Relaxed structures: AlN/In0.1875Al0.8125N on GaN(0001)

Each layer is strained to the substrate's lattice, and an alloy is one quasirandom cell.

A superlattice of the two layers (Al42In6N48), relaxed in r2SCAN:
96
Lattice="6.364 0 0 -3.182 5.5114 0 0 0 30.0685" pbc="T T T"
N 1.592 0.89 0.64
N 4.772 0.89 0.64
N 0 3.692 0.603
N 3.182 3.673 0.819
Al 0 1.834 1.165
Al 3.182 1.807 1.221
Al -1.575 4.59 1.25
Al 1.575 4.59 1.25
N 0 1.837 3.074
N 3.182 1.817 3.109
N -1.577 4.591 3.127
N 1.576 4.591 3.127
Al 3.182 3.665 3.638
Al 1.588 0.917 3.657
Al 4.776 0.917 3.657
Al 0 3.664 3.672
N 1.587 0.919 5.542
N 4.777 0.919 5.542
N 3.182 3.67 5.533
N 0 3.666 5.554
Al 0 1.832 6.101
Al 3.182 1.835 6.087
Al -1.594 4.591 6.087
Al 1.594 4.591 6.087
N 0 1.834 7.985
N 3.182 1.835 7.974
N -1.592 4.595 7.974
N 1.592 4.595 7.974
Al 1.593 0.919 8.531
Al 4.771 0.919 8.531
Al 0 3.675 8.518
Al 3.182 3.673 8.517
N 1.593 0.923 10.421
N 4.771 0.923 10.421
N 0 3.677 10.4
N 3.182 3.674 10.398
Al -1.593 4.587 10.947
Al 1.593 4.587 10.947
Al 0 1.847 10.96
Al 3.182 1.85 10.972
N 0 1.855 12.85
N -1.594 4.583 12.825
N 1.594 4.583 12.825
N 3.182 1.858 12.867
Al 1.585 0.905 13.363
Al 4.779 0.905 13.363
Al 0 3.696 13.398
Al 3.182 3.705 13.423
N 1.577 0.776 15.212
N 4.787 0.776 15.212
N 0 3.809 15.296
N 3.182 3.824 15.348
Al -1.569 4.614 15.93
Al 1.569 4.614 15.93
In 0 1.84 16.018
In 3.182 1.819 15.974
N -1.458 4.684 17.857
N 1.458 4.684 17.857
N 3.182 1.695 18.106
N 0 1.838 18.179
Al 1.602 0.895 18.64
Al 4.762 0.895 18.64
Al 0 3.717 18.572
In 3.182 3.723 18.571
N 1.593 0.896 20.546
N 4.771 0.896 20.546
N 0 3.695 20.491
N 3.182 3.676 20.698
Al 0 1.845 21.066
Al 3.182 1.821 21.127
Al -1.577 4.587 21.135
Al 1.577 4.587 21.135
N 3.182 1.839 23.027
N 0 1.854 22.979
N -1.579 4.582 23.005
N 1.579 4.582 23.005
Al 1.583 0.904 23.53
Al 4.781 0.904 23.53
Al 0 3.686 23.577
Al 3.182 3.696 23.567
N 1.574 0.777 25.38
N 4.791 0.777 25.38
N 0 3.802 25.471
N 3.182 3.82 25.502
In 3.182 1.819 26.139
Al -1.572 4.61 26.095
Al 1.572 4.61 26.095
In 0 1.837 26.198
N -1.46 4.679 28.026
N 1.46 4.679 28.026
N 3.182 1.695 28.275
N 0 1.837 28.354
Al 0 3.716 28.746
Al 1.602 0.891 28.807
Al 4.762 0.891 28.807
In 3.182 3.721 28.753

A superlattice of the two layers (Al44In4N48), relaxed in r2SCAN:
96
Lattice="6.364 0 0 -3.182 5.5114 0 0 0 30.0685" pbc="T T T"
N 0 1.835 0.593
N 3.182 1.816 0.628
N -1.577 4.59 0.644
N 1.577 4.59 0.644
Al 1.588 0.916 1.187
Al 4.776 0.916 1.187
Al 0 3.663 1.198
Al 3.182 3.664 1.166
N 1.587 0.916 3.084
N 4.777 0.916 3.084
N 0 3.663 3.091
N 3.182 3.667 3.073
Al 3.182 1.834 3.638
Al -1.594 4.586 3.637
Al 1.594 4.586 3.637
Al 0 1.831 3.652
N 0 1.832 5.548
N 3.182 1.833 5.538
N -1.592 4.588 5.537
N 1.592 4.588 5.537
Al 1.593 0.913 6.099
Al 4.771 0.913 6.099
Al 0 3.672 6.097
Al 3.182 3.67 6.097
N 1.593 0.914 7.998
N 4.771 0.914 7.998
N 0 3.673 7.996
N 3.182 3.671 7.995
Al 0 1.834 8.548
Al 3.182 1.836 8.558
Al -1.592 4.589 8.558
Al 1.592 4.589 8.558
N 0 1.835 10.442
N 3.182 1.838 10.459
N -1.594 4.59 10.459
N 1.594 4.59 10.459
Al 1.586 0.92 11.007
Al 4.778 0.921 11.007
Al 0 3.666 11.008
Al 3.182 3.672 11.032
N 1.581 0.924 12.902
N 4.783 0.924 12.902
N 0 3.663 12.903
N 3.182 3.674 12.947
Al 0 1.837 13.494
Al 3.182 1.811 13.465
Al -1.569 4.607 13.465
Al 1.569 4.607 13.465
N -1.462 4.672 15.349
N 1.462 4.672 15.349
N 3.182 1.688 15.351
N 0 1.838 15.426
Al 1.602 0.915 15.994
Al 4.762 0.915 15.994
Al 0 3.69 15.987
In 3.182 3.675 15.991
N 1.596 0.923 17.928
N 4.769 0.923 17.928
N 0 3.682 17.91
N 3.182 3.677 18.121
Al 0 1.848 18.496
Al -1.575 4.601 18.536
Al 1.575 4.601 18.536
Al 3.182 1.83 18.555
N 0 1.856 20.416
N -1.578 4.596 20.423
N 1.578 4.596 20.423
N 3.182 1.843 20.461
Al 1.584 0.911 20.975
Al 4.78 0.911 20.975
Al 0 3.697 21.007
Al 3.182 3.706 20.994
N 1.576 0.783 22.833
N 4.789 0.783 22.833
N 0 3.81 22.915
N 3.182 3.826 22.946
In 3.182 1.828 23.605
Al -1.573 4.615 23.552
Al 1.573 4.615 23.552
In 0 1.844 23.656
N -1.461 4.679 25.498
N 1.461 4.68 25.498
N 3.182 1.697 25.75
N 0 1.838 25.826
Al 0 3.717 26.228
In 3.182 3.722 26.243
Al 1.602 0.892 26.289
Al 4.762 0.892 26.289
N 1.592 0.89 28.204
N 4.772 0.89 28.204
N 0 3.692 28.167
N 3.182 3.672 28.386
Al 0 1.834 28.739
Al 3.182 1.807 28.796
Al -1.575 4.591 28.824
Al 1.575 4.591 28.824
